Relaxed structures from a DFT study of interstitial H in amorphous In-Ga-Zn oxide (In:Ga:Zn = 1:2:1)

They can include metastable forms and reference structures, such as a clean host or a free molecule. Learned potentials proposed many of the starting structures, and made any amorphous part.

A periodic cell (Ga36HIn18O99Zn18, charge +1), relaxed in r2SCAN:
172
Lattice="12.8074 0 0 0 12.8074 0 0 0 12.8074" pbc="T T T"
O 3.37 4.667 0.001
Zn 2.514 9.607 0.015
O 2.587 11.665 0
Ga 12.592 8.302 0.146
O 10.106 0.185 0.153
O 8.502 2.63 0.288
Ga 1.587 5.485 0.322
O 4.114 8.363 0.289
Zn 5.973 9.526 0.42
Ga 8.339 12.305 0.531
O 11.44 9.74 0.564
In 4.869 6.367 0.736
O 7.031 6.5 0.651
O 8.513 10.449 0.705
O 5.537 11.421 0.682
O 2.522 1.95 0.776
Ga 11.027 5.457 0.764
O 0.344 12.557 0.776
O 5.543 1.726 1.173
H 12.566 3.738 1.208
O 12.685 4.697 1.313
O 11.563 7.156 1.262
Zn 11.633 0.95 1.413
O 1.133 9.158 1.374
Ga 1.941 0.406 1.632
In 4.06 3.123 1.633
O 9.601 4.979 1.786
Ga 9.151 3.171 1.906
O 2.012 6.09 2.05
In 12.503 10.722 2.023
O 5.227 4.795 2.054
Zn 8.2 6.34 2.091
O 7.834 0.087 2.168
O 6.588 8.922 2.16
Ga 8.291 9.544 2.335
O 10.751 2.401 2.441
In 5.667 12.648 2.425
O 3.414 12.627 2.604
O 9.176 7.934 2.689
In 2.367 8.001 2.778
O 11.219 12.317 2.826
O 0.731 1.213 2.931
Ga 10.992 7.785 2.902
O 7.949 2.947 3.238
Zn 0.587 5.606 3.345
O 3.341 9.737 3.335
Zn 9.344 12.527 3.351
O 3.229 2.852 3.532
O 4.488 7.146 3.488
O 11.615 9.389 3.514
O 0.946 11.452 3.629
Ga 5.536 5.545 3.668
O 9 10.565 3.745
In 5.294 9.093 3.83
O 7.377 5.794 3.864
Ga 2.764 11.409 3.859
Ga 1.47 2.554 3.965
O 11.746 6.547 4.048
O 6.178 11.031 3.968
Ga 11.367 2.978 4.087
O 0.196 3.855 4.051
Ga 12.503 12.764 4.136
O 5.757 1.032 4.226
Ga 7.433 1.689 4.506
O 1.692 6.912 4.588
Zn 8.305 4.235 4.659
O 8.852 0.618 5.012
O 11.789 1.44 5.032
O 10.214 4.157 4.967
Ga 10.729 10.065 4.985
O 4.7 4.885 5.139
In 4.017 1.727 5.193
Zn 3.4 6.289 5.154
Zn 7.962 7.019 5.236
O 6.951 8.64 5.207
Ga 7.748 10.387 5.151
O 3.582 12.302 5.315
Ga 10.918 5.755 5.516
O 1.871 1.849 5.612
O 11.667 11.588 5.593
Zn 5.269 11.502 5.668
O 7.18 3.083 5.809
O 1.496 9.454 5.994
O 9.668 6.993 6.055
O 4.572 9.568 6.061
In 0.454 7.577 6.192
O 9.284 9.857 6.155
O 11.677 8.989 6.401
In 10.48 0.634 6.508
O 6.957 11.362 6.508
O 12.3 5.725 6.704
Ga 0.136 10.552 6.78
O 1.235 12.051 6.833
In 5.676 4.35 6.938
O 6.871 6.189 6.864
O 3.933 7.17 6.857
Ga 0.965 1.054 7.002
O 4.52 2.564 7.007
Ga 2.994 8.877 6.951
In 5.954 8.159 7.092
Ga 9.852 8.471 7.247
Zn 3.077 11.795 7.153
Zn 7.685 2.409 7.547
O 9.626 2.306 7.6
O 12.138 1.109 7.773
O 1.85 4.78 7.935
O 1.688 7.618 7.997
Ga 7.783 12.002 7.956
O 9.58 12.223 7.984
Zn 3.046 3.271 8.111
O 8.015 8.091 8.223
Ga 0.082 4.968 8.305
Ga 3.044 6.218 8.278
O 3.104 10.153 8.312
O 4.632 12.268 8.288
O 2.019 1.625 8.396
Ga 7.989 6.08 8.405
O 7.269 4.098 8.494
O 4.455 4.95 8.562
O 9.792 5.675 8.604
O 7.362 0.875 8.738
Zn 10.128 3.781 8.705
O 0.12 10.199 8.691
O 5.322 8.794 8.944
O 10.397 8.733 8.985
Ga 4.994 10.624 9.132
Zn 9.37 1.067 9.152
O 12.038 3.578 9.37
O 6.999 11.056 9.406
In 3.514 0.783 9.543
Zn 12.505 1.5 9.579
O 12.485 6.184 9.583
Ga 1.77 10.445 9.554
In 8.125 9.333 9.995
Ga 11.573 9.89 9.973
O 3.108 6.62 10.127
O 3.461 2.894 10.24
In 10.581 6.907 10.208
O 2.128 12.101 10.176
Zn 6.559 0.072 10.341
Ga 7.56 4.001 10.347
O 7.715 5.865 10.316
In 1.139 7.424 10.293
O 9.114 3.029 10.381
O 10.66 0.911 10.524
In 4.421 4.7 10.705
In 4.442 8.238 10.847
O 9.884 10.622 10.785
O 2.093 9.213 10.891
O 4.532 10.443 10.919
O 4.827 0.458 11.125
O 12.046 8.428 11.068
O 12.387 11.356 11.101
O 0.702 1.294 11.192
Ga 12.025 4.117 11.2
O 6.218 3.375 11.417
O 9.088 7.914 11.426
O 5.364 6.372 11.479
O 6.622 8.749 11.49
Ga 10.774 12.127 11.456
O 0.972 4.424 11.646
In 2.073 2.709 11.745
O 10.886 5.474 11.749
Ga 7.314 7.005 11.737
Ga 1.059 12.343 11.739
Ga 9.853 2.092 11.87
O 7.538 0.464 11.959
Ga 4.336 11.821 12.157
O 1.081 7.071 12.384
O 11.374 2.904 12.466
Zn 9.809 9.39 12.483
Ga 6.737 2.055 12.657

A periodic cell (Ga36HIn18O99Zn18, charge +1), relaxed in HSE06:
172
Lattice="12.8074 0 0 0 12.8074 0 0 0 12.8074" pbc="T T T"
O 3.373 4.687 0.017
Zn 2.514 9.585 0.009
O 10.11 0.175 0.144
Ga 12.597 8.302 0.149
O 8.514 2.613 0.282
Ga 1.59 5.495 0.336
O 4.127 8.335 0.265
Zn 5.952 9.514 0.42
Ga 8.347 12.306 0.528
O 7.024 6.496 0.639
O 11.459 9.745 0.565
In 4.874 6.343 0.701
O 8.521 10.451 0.703
O 5.518 11.413 0.687
O 2.53 1.96 0.783
Ga 11.026 5.471 0.755
O 0.358 12.559 0.789
O 5.548 1.74 1.173
H 12.548 3.752 1.176
O 12.675 4.703 1.3
O 11.555 7.166 1.256
Zn 11.616 0.919 1.421
O 1.14 9.149 1.386
Ga 1.938 0.423 1.646
In 4.069 3.124 1.644
O 9.593 4.977 1.754
Ga 9.163 3.17 1.895
In 12.512 10.715 2.029
O 5.2 4.816 2.066
O 1.987 6.112 2.063
Zn 8.194 6.34 2.087
O 7.83 0.071 2.162
O 6.584 8.926 2.161
Ga 8.284 9.55 2.328
O 10.763 2.407 2.43
In 5.669 12.647 2.416
O 3.412 12.614 2.591
O 9.174 7.941 2.658
In 2.352 8.004 2.807
O 11.221 12.302 2.833
Ga 10.982 7.791 2.893
O 0.743 1.205 2.953
O 7.966 2.941 3.227
Zn 0.579 5.61 3.362
O 3.337 9.727 3.355
Zn 9.333 12.513 3.363
O 3.235 2.833 3.533
O 4.483 7.161 3.526
O 11.599 9.391 3.51
O 0.949 11.448 3.628
Ga 5.532 5.565 3.673
O 8.982 10.558 3.746
In 5.295 9.096 3.824
O 7.375 5.798 3.869
Ga 2.768 11.408 3.853
Ga 1.478 2.548 3.98
O 0.206 3.846 4.045
O 11.726 6.547 4.033
O 6.167 11.022 3.962
Ga 11.376 2.975 4.079
Ga 12.502 12.756 4.137
O 5.76 1.034 4.208
Ga 7.433 1.694 4.497
Zn 8.314 4.226 4.645
O 1.682 6.924 4.607
O 8.859 0.64 5.008
O 11.782 1.434 5.022
O 10.228 4.164 4.951
Ga 10.745 10.06 4.997
O 4.71 4.909 5.147
In 4.025 1.718 5.188
Zn 3.407 6.314 5.168
O 6.935 8.642 5.221
Ga 7.75 10.373 5.155
Zn 7.945 7.017 5.257
O 3.588 12.298 5.311
Ga 10.921 5.763 5.509
O 1.881 1.845 5.62
O 11.677 11.583 5.597
Zn 5.274 11.482 5.663
O 7.183 3.085 5.8
O 1.499 9.453 6.021
O 9.662 6.982 6.064
O 4.571 9.567 6.085
O 9.292 9.837 6.143
In 0.462 7.585 6.217
O 11.687 8.985 6.399
In 10.486 0.658 6.507
O 6.974 11.376 6.492
O 12.294 5.743 6.707
Ga 0.141 10.557 6.788
O 1.237 12.054 6.847
In 5.675 4.357 6.935
O 6.858 6.205 6.889
O 3.927 7.175 6.881
Ga 0.98 1.052 7.013
O 4.528 2.581 6.974
Ga 2.995 8.877 6.973
In 5.943 8.163 7.099
Zn 3.08 11.785 7.149
Ga 9.857 8.463 7.247
Zn 7.689 2.417 7.542
O 9.629 2.317 7.6
O 12.149 1.128 7.767
O 1.848 4.78 7.933
O 1.682 7.611 8.007
Ga 7.783 12.003 7.951
O 9.576 12.242 7.958
Zn 3.057 3.269 8.103
O 8.02 8.099 8.235
Ga 0.086 4.983 8.302
Ga 3.039 6.211 8.286
O 3.098 10.15 8.326
O 4.622 12.259 8.305
O 2.054 1.617 8.389
Ga 7.99 6.095 8.416
O 7.262 4.104 8.486
O 4.44 4.928 8.566
O 9.787 5.687 8.62
O 7.363 0.87 8.732
Zn 10.126 3.791 8.716
O 0.114 10.211 8.694
O 5.321 8.797 8.943
O 10.418 8.721 8.975
Zn 9.365 1.068 9.138
Ga 4.982 10.62 9.141
O 12.042 3.598 9.367
O 7.007 11.047 9.397
In 3.502 0.768 9.561
Zn 12.484 1.513 9.587
O 12.498 6.179 9.6
Ga 1.761 10.444 9.559
In 8.116 9.329 9.998
Ga 11.575 9.886 9.973
O 3.112 6.629 10.124
In 10.591 6.92 10.204
O 2.124 12.095 10.181
Zn 6.56 0.066 10.338
O 3.452 2.883 10.273
Ga 7.549 4.001 10.335
O 7.709 5.86 10.315
In 1.146 7.421 10.304
O 9.103 3.035 10.373
O 10.645 0.914 10.521
In 4.41 4.684 10.703
In 4.463 8.22 10.839
O 9.89 10.62 10.773
O 2.067 9.212 10.89
O 4.532 10.418 10.925
O 4.821 0.429 11.116
O 12.045 8.429 11.07
O 12.383 11.365 11.101
O 0.713 1.284 11.186
Ga 12.04 4.156 11.188
O 6.224 3.366 11.412
O 9.087 7.924 11.409
Ga 10.771 12.129 11.443
O 5.364 6.347 11.458
O 6.623 8.733 11.481
O 0.983 4.422 11.664
O 10.893 5.498 11.743
Ga 7.324 7 11.731
Ga 1.059 12.336 11.746
In 2.055 2.702 11.759
Ga 9.863 2.117 11.852
O 7.524 0.455 11.966
Ga 4.327 11.804 12.155
O 11.38 2.928 12.428
O 1.079 7.072 12.385
Zn 9.823 9.4 12.478
Ga 6.744 2.054 12.656
O 2.582 11.645 12.794

A periodic cell (Ga36HIn18O99Zn18, charge +1), relaxed in r2SCAN:
172
Lattice="12.8074 0 0 0 12.8074 0 0 0 12.8074" pbc="T T T"
Ga 12.565 8.432 0.062
O 4.129 8.538 0.226
O 10.034 0.056 0.305
Ga 1.539 5.555 0.312
O 8.481 2.675 0.375
Zn 5.958 9.523 0.421
O 11.366 10.093 0.393
O 5.671 11.485 0.607
Ga 8.231 12.199 0.559
O 2.603 1.845 0.72
O 6.959 6.582 0.726
O 8.474 10.341 0.733
O 0.337 12.58 0.69
Ga 11.195 5.59 0.844
In 4.732 6.419 0.821
O 11.281 7.47 1.117
O 5.55 1.676 1.181
O 1.051 9.226 1.309
Zn 11.777 1.183 1.36
O 0.081 5.192 1.501
Ga 1.994 0.333 1.554
In 4.088 3.111 1.567
O 2.703 6.315 1.599
O 9.71 5.058 1.817
Ga 9.21 3.257 1.948
O 5.261 4.765 2.036
In 12.478 10.782 2.028
Zn 8.193 6.305 2.091
O 7.8 0.029 2.198
O 6.501 8.977 2.207
Ga 8.21 9.537 2.408
O 10.736 2.407 2.535
In 5.658 12.625 2.456
O 3.438 12.568 2.588
In 2.375 8.03 2.673
O 0.746 1.213 2.834
O 9.072 7.926 2.838
O 11.253 12.384 2.792
Ga 10.899 7.825 2.915
O 7.973 2.981 3.254
O 3.317 9.72 3.345
Zn 9.389 12.567 3.297
Zn 0.431 5.599 3.363
O 3.25 2.868 3.464
O 11.557 9.435 3.457
O 4.549 7.118 3.583
O 0.959 11.468 3.611
Ga 5.552 5.478 3.671
O 8.987 10.593 3.767
Ga 1.492 2.562 3.852
O 7.391 5.758 3.888
In 5.262 9.088 3.915
Ga 2.773 11.404 3.88
O 6.152 11.031 4.022
O 0.213 3.839 4.099
O 11.658 6.613 4.081
Ga 12.523 12.788 4.093
O 5.78 1.051 4.229
Ga 11.386 2.976 4.151
O 1.657 6.829 4.384
Ga 7.469 1.69 4.496
Zn 8.316 4.225 4.717
O 8.92 0.649 4.984
O 10.228 4.145 5.035
Ga 10.683 10.079 4.968
O 11.883 1.432 5.07
O 4.695 4.813 5.142
Zn 3.41 6.279 5.093
In 4.046 1.781 5.159
Zn 7.961 7.033 5.208
Ga 7.732 10.409 5.176
O 6.949 8.65 5.258
O 3.599 12.316 5.306
O 1.911 1.843 5.498
Ga 10.889 5.761 5.566
O 11.646 11.582 5.56
Zn 5.282 11.537 5.742
O 7.207 3.04 5.848
O 1.494 9.422 5.931
O 9.62 6.948 6.138
In 0.461 7.559 6.103
O 4.566 9.578 6.098
O 9.266 9.841 6.17
O 11.663 8.965 6.347
In 10.518 0.599 6.499
O 7.005 11.444 6.513
O 12.331 5.715 6.681
Ga 0.116 10.524 6.722
O 1.216 12.032 6.72
Ga 0.947 1.037 6.814
O 3.922 7.139 6.809
O 6.877 6.139 6.887
O 4.512 2.542 7.029
In 5.695 4.317 6.956
Ga 2.979 8.871 6.962
In 5.95 8.103 7.114
Zn 3.047 11.784 7.119
Ga 9.837 8.457 7.256
O 9.7 2.256 7.647
Zn 7.759 2.357 7.567
O 12.194 1.136 7.745
O 1.691 7.62 7.922
O 1.847 4.794 7.998
Ga 7.861 11.963 7.993
O 9.666 12.166 7.992
Zn 3.051 3.301 8.097
O 4.646 12.253 8.218
O 2.01 1.608 8.276
Ga 0.079 5.028 8.346
Ga 3.062 6.235 8.287
O 7.976 8.035 8.269
O 3.037 10.183 8.298
Ga 7.984 6.034 8.447
O 7.308 4.027 8.515
O 4.483 4.972 8.594
O 0.068 10.23 8.634
O 9.783 5.601 8.706
O 7.484 0.837 8.775
Zn 10.189 3.718 8.77
O 5.25 8.797 8.914
O 10.345 8.718 8.994
Ga 4.996 10.632 9.108
Zn 9.547 0.989 9.176
Zn 0.267 1.747 9.306
O 12.098 3.603 9.444
O 7.023 11.021 9.412
In 3.599 0.812 9.463
O 12.47 6.331 9.504
Ga 1.698 10.536 9.527
Ga 11.505 9.936 9.914
In 8.163 9.285 10.027
O 3.095 6.718 10.106
O 2.131 12.204 10.11
O 3.45 2.859 10.152
In 10.6 6.84 10.286
In 1.134 7.511 10.261
Zn 6.655 0.07 10.36
Ga 7.643 3.901 10.357
O 7.633 5.777 10.352
O 9.176 2.871 10.452
O 10.618 0.6 10.726
In 4.521 4.624 10.725
H 11.529 0.946 10.764
In 4.463 8.253 10.851
O 1.981 9.327 10.882
O 4.517 10.473 10.885
O 9.871 10.525 10.875
O 12.441 11.38 11.029
O 4.904 0.464 11.065
O 0.675 1.403 11.133
O 11.972 8.49 11.062
O 6.257 3.318 11.406
Ga 11.968 3.882 11.38
O 9.064 7.767 11.463
O 6.631 8.712 11.467
O 5.29 6.359 11.569
Ga 1.065 12.429 11.667
In 2.148 2.772 11.777
O 0.881 4.378 11.759
O 10.943 5.358 11.839
Ga 7.241 6.933 11.772
O 7.666 0.529 11.963
Ga 9.699 1.819 12.016
Ga 10.902 11.654 12.002
Ga 4.396 11.857 12.126
O 0.991 7.126 12.335
O 11.311 2.592 12.548
Zn 9.735 9.169 12.578
Ga 6.754 2.064 12.713
O 3.386 4.424 12.666
Zn 2.515 9.694 12.767
O 2.627 11.749 12.77

A periodic cell (Ga36HIn18O99Zn18, charge +1), relaxed in HSE06:
172
Lattice="12.8074 0 0 0 12.8074 0 0 0 12.8074" pbc="T T T"
Ga 12.524 8.505 0.056
O 4.088 8.45 0.199
O 10.071 0.075 0.293
O 8.538 2.616 0.36
Ga 1.313 5.668 0.387
O 11.398 10.133 0.396
Zn 5.883 9.448 0.461
O 5.604 11.413 0.641
Ga 8.296 12.188 0.567
In 4.673 6.213 0.659
O 6.89 6.52 0.682
O 0.359 12.591 0.703
O 2.628 1.864 0.764
Ga 11.069 5.659 0.83
O 8.519 10.337 0.759
O 11.192 7.538 1.09
O 5.617 1.629 1.177
O 1.051 9.207 1.329
Zn 11.824 1.202 1.393
O 2.662 6.235 1.52
Ga 2.01 0.339 1.555
In 4.175 3.042 1.606
O 12.732 5.287 1.559
O 9.607 5.072 1.768
Ga 9.205 3.253 1.94
O 5.227 4.764 2.084
Zn 8.096 6.338 2.095
In 12.498 10.786 2.051
O 6.505 8.952 2.231
O 7.811 12.793 2.197
Ga 8.201 9.547 2.419
O 10.752 2.45 2.528
In 5.674 12.586 2.451
In 2.45 7.979 2.627
O 3.441 12.554 2.587
O 0.749 1.219 2.841
O 9.041 7.924 2.848
O 11.26 12.388 2.8
Ga 10.866 7.848 2.914
O 7.973 2.966 3.241
O 3.313 9.705 3.325
Zn 9.39 12.562 3.326
Zn 0.377 5.613 3.422
O 3.278 2.833 3.481
O 11.518 9.457 3.451
O 4.471 7.146 3.602
O 0.958 11.479 3.623
Ga 5.5 5.525 3.683
O 8.967 10.591 3.787
Ga 1.514 2.554 3.856
O 7.344 5.775 3.902
In 5.246 9.087 3.92
Ga 2.773 11.386 3.865
O 6.139 11.012 4.026
O 0.231 3.829 4.09
O 11.618 6.652 4.102
Ga 12.521 12.796 4.099
O 5.782 1.038 4.214
Ga 11.393 2.988 4.153
O 1.641 6.854 4.358
Ga 7.461 1.691 4.497
Zn 8.301 4.228 4.684
O 8.928 0.68 4.991
O 10.226 4.171 5.008
Ga 10.669 10.091 4.978
O 11.872 1.44 5.069
Zn 3.374 6.309 5.137
In 4.046 1.738 5.161
O 4.675 4.868 5.166
Zn 7.937 7.036 5.228
Ga 7.715 10.4 5.187
O 6.917 8.649 5.283
O 3.589 12.293 5.305
O 1.91 1.818 5.494
Ga 10.87 5.776 5.583
O 11.636 11.591 5.566
O 7.206 3.05 5.838
Zn 5.269 11.505 5.752
O 1.478 9.447 5.939
In 0.442 7.59 6.07
O 4.536 9.572 6.11
O 9.594 6.941 6.164
O 9.251 9.83 6.171
O 11.647 8.972 6.337
In 10.529 0.632 6.513
O 7.007 11.467 6.5
O 12.331 5.733 6.672
Ga 0.096 10.537 6.722
Ga 0.951 1.046 6.83
O 3.921 7.15 6.848
O 1.191 12.043 6.759
In 5.69 4.329 6.942
O 6.867 6.139 6.908
O 4.519 2.566 6.988
Ga 2.947 8.866 6.979
In 5.931 8.094 7.125
Zn 3.023 11.748 7.109
Ga 9.818 8.459 7.259
Zn 7.772 2.379 7.561
O 9.71 2.279 7.653
O 12.207 1.199 7.763
O 1.656 7.604 7.863
O 1.868 4.808 8.017
Ga 7.855 11.969 7.986
O 9.657 12.191 7.967
Zn 3.072 3.302 8.095
O 4.62 12.229 8.216
O 2.041 1.61 8.259
Ga 0.11 5.09 8.34
Ga 3.067 6.247 8.318
O 7.967 8.016 8.291
O 2.999 10.164 8.325
O 7.312 4.032 8.525
Ga 7.998 6.026 8.451
O 4.491 4.97 8.609
O 0.025 10.249 8.629
O 9.799 5.591 8.714
O 7.478 0.84 8.769
Zn 10.274 3.713 8.783
O 5.271 8.813 8.909
O 10.319 8.734 8.988
Ga 4.964 10.624 9.113
Zn 9.517 0.995 9.171
Zn 0.335 1.8 9.321
O 7.031 11.011 9.399
In 3.59 0.781 9.468
O 12.176 3.656 9.481
O 12.477 6.369 9.511
Ga 1.646 10.572 9.526
Ga 11.47 9.956 9.906
In 8.146 9.277 10.03
O 3.497 2.813 10.123
O 3.057 6.867 10.069
O 2.114 12.223 10.098
In 1.109 7.582 10.249
Ga 7.754 3.887 10.343
In 10.595 6.854 10.277
Zn 6.661 0.038 10.356
O 7.691 5.749 10.366
O 9.271 2.87 10.451
H 11.533 0.837 10.637
O 10.603 0.59 10.705
In 4.722 4.468 10.674
In 4.506 8.231 10.835
O 1.826 9.405 10.916
O 4.479 10.434 10.884
O 9.864 10.534 10.889
O 12.436 11.449 11.009
O 4.902 0.41 11.052
O 0.792 1.465 11.147
O 11.904 8.522 11.06
O 6.383 3.223 11.351
Ga 12.06 3.906 11.413
O 5.31 6.318 11.445
O 9.055 7.766 11.451
O 6.628 8.696 11.475
Ga 1.078 12.466 11.675
In 2.283 2.809 11.815
O 10.996 5.37 11.827
Ga 7.239 6.918 11.755
O 0.973 4.385 11.893
O 7.655 0.446 11.974
Ga 9.807 1.833 12.017
Ga 10.919 11.656 12.006
Ga 4.391 11.823 12.13
O 0.903 7.186 12.316
O 11.395 2.605 12.548
O 3.745 4.258 12.603
Zn 9.746 9.167 12.573
Ga 6.817 1.996 12.701
Zn 2.502 9.682 12.751
O 2.623 11.755 12.758

A periodic cell (Ga36HIn18O99Zn18, charge +1), relaxed in r2SCAN:
172
Lattice="12.8074 0 0 0 12.8074 0 0 0 12.8074" pbc="T T T"
Ga 12.528 8.222 0.129
O 4.148 8.553 0.246
O 10.173 0.042 0.34
O 8.574 2.616 0.319
Ga 1.69 5.518 0.311
Zn 5.947 9.584 0.428
O 11.401 9.65 0.569
Ga 8.368 12.289 0.578
O 7.061 6.523 0.677
O 8.466 10.414 0.704
O 5.545 11.477 0.663
O 2.596 1.821 0.775
O 0.333 12.5 0.805
Ga 11.373 5.095 0.885
In 4.824 6.476 0.885
O 5.611 1.722 1.197
O 11.517 7.015 1.205
O 1.105 9.129 1.342
Zn 11.654 0.841 1.545
O 0.328 4.892 1.494
Ga 1.97 0.326 1.631
In 4.09 3.095 1.608
O 2.788 6.349 1.607
O 9.763 4.872 1.789
Ga 9.19 3.104 1.977
O 5.291 4.752 2.039
Zn 8.321 6.219 2.023
In 12.488 10.664 2.012
O 7.847 0.077 2.213
O 6.555 8.928 2.158
Ga 8.28 9.478 2.32
In 5.676 12.65 2.434
O 10.779 2.317 2.509
O 3.441 12.56 2.613
O 9.157 7.871 2.701
In 2.384 8.032 2.69
Ga 10.982 7.713 2.823
O 11.241 12.223 2.92
O 0.758 1.124 2.969
O 7.97 2.904 3.284
Zn 0.485 5.525 3.335
O 3.361 9.697 3.377
Zn 9.357 12.483 3.37
O 3.235 2.832 3.514
O 11.616 9.308 3.477
O 4.625 7.104 3.586
O 0.966 11.361 3.633
Ga 5.608 5.458 3.671
O 9.003 10.515 3.719
O 7.455 5.723 3.848
Ga 1.481 2.515 3.943
In 5.316 9.085 3.857
Ga 2.781 11.375 3.881
O 6.19 11.031 3.989
O 11.719 6.542 4.078
Ga 11.39 2.909 4.158
O 0.198 3.797 4.155
Ga 12.555 12.676 4.191
O 5.76 1.015 4.259
O 1.683 6.796 4.378
Ga 7.444 1.643 4.543
Zn 8.319 4.186 4.717
Ga 10.724 10.022 4.927
O 8.88 0.586 5.042
O 10.231 4.103 5.028
O 11.842 1.37 5.097
O 4.725 4.815 5.138
Zn 3.445 6.275 5.073
Ga 7.752 10.409 5.143
In 4.026 1.753 5.205
Zn 7.943 7.025 5.172
O 6.965 8.657 5.231
O 3.591 12.303 5.315
Ga 10.872 5.746 5.528
O 1.89 1.854 5.62
O 11.659 11.526 5.6
Zn 5.283 11.526 5.684
O 7.188 3.032 5.855
In 0.454 7.547 6.046
O 1.49 9.402 5.953
O 9.622 6.98 6.061
O 4.568 9.581 6.093
O 9.294 9.89 6.131
O 11.673 8.942 6.356
In 10.491 0.577 6.531
O 6.983 11.413 6.506
O 12.275 5.763 6.702
O 1.215 12.031 6.727
O 3.876 7.157 6.813
Ga 0.118 10.51 6.762
Ga 0.924 1.031 6.949
O 6.836 6.193 6.858
In 5.663 4.332 6.971
Ga 2.976 8.871 6.951
O 4.492 2.548 7.058
In 5.933 8.16 7.086
Zn 3.049 11.803 7.13
Ga 9.828 8.495 7.202
Zn 7.716 2.384 7.589
O 9.658 2.28 7.68
O 12.131 1.012 7.824
O 1.866 4.789 7.902
O 1.613 7.578 7.975
Ga 7.788 12.016 7.98
O 9.599 12.184 8.027
Zn 3.013 3.261 8.146
Ga 0.105 4.993 8.245
O 8 8.124 8.2
Ga 3.049 6.225 8.279
O 3.049 10.166 8.296
O 4.592 12.287 8.265
O 1.904 1.626 8.418
Ga 7.959 6.134 8.387
O 7.302 4.098 8.482
O 4.47 4.975 8.61
O 9.77 5.745 8.606
Zn 10.121 3.832 8.688
O 0.099 10.251 8.672
O 7.439 0.882 8.813
O 5.283 8.806 8.932
O 10.371 8.86 8.925
Ga 4.955 10.642 9.108
Zn 9.493 0.993 9.178
O 12.072 3.581 9.276
O 6.96 11.073 9.398
In 3.509 0.816 9.534
Zn 12.772 1.581 9.512
Ga 1.741 10.505 9.555
O 12.462 6.06 9.697
In 8.064 9.359 9.983
Ga 11.54 10.007 9.961
O 3.094 6.681 10.111
In 10.56 7.078 10.093
O 3.412 2.883 10.21
In 1.124 7.478 10.247
O 2.072 12.175 10.164
Ga 7.515 4.075 10.332
O 7.564 5.944 10.273
Zn 6.58 0.066 10.388
O 9.238 3.473 10.512
O 10.558 1.067 10.715
In 4.404 4.68 10.763
O 9.858 10.703 10.794
In 4.426 8.269 10.872
O 2.026 9.272 10.886
O 4.483 10.493 10.882
Ga 12.159 4.415 10.985
O 12.017 8.471 10.986
O 4.835 0.481 11.109
O 12.337 11.45 11.08
O 0.644 1.363 11.276
O 6.255 3.342 11.414
O 9.041 7.961 11.356
O 6.576 8.774 11.475
Ga 10.735 12.207 11.535
O 1.046 4.504 11.576
H 9.975 5.073 11.624
O 5.269 6.375 11.612
O 10.765 5.638 11.726
In 2.078 2.746 11.835
Ga 7.235 7.035 11.754
Ga 1.028 12.394 11.752
Ga 9.946 2.404 11.876
O 7.57 0.44 11.998
Ga 4.33 11.854 12.148
O 1.003 7.048 12.315
Zn 9.772 9.419 12.448
O 11.398 3.388 12.483
Ga 6.79 2.036 12.67
O 3.355 4.389 12.731
Zn 2.492 9.651 12.804
O 2.574 11.702 12.795
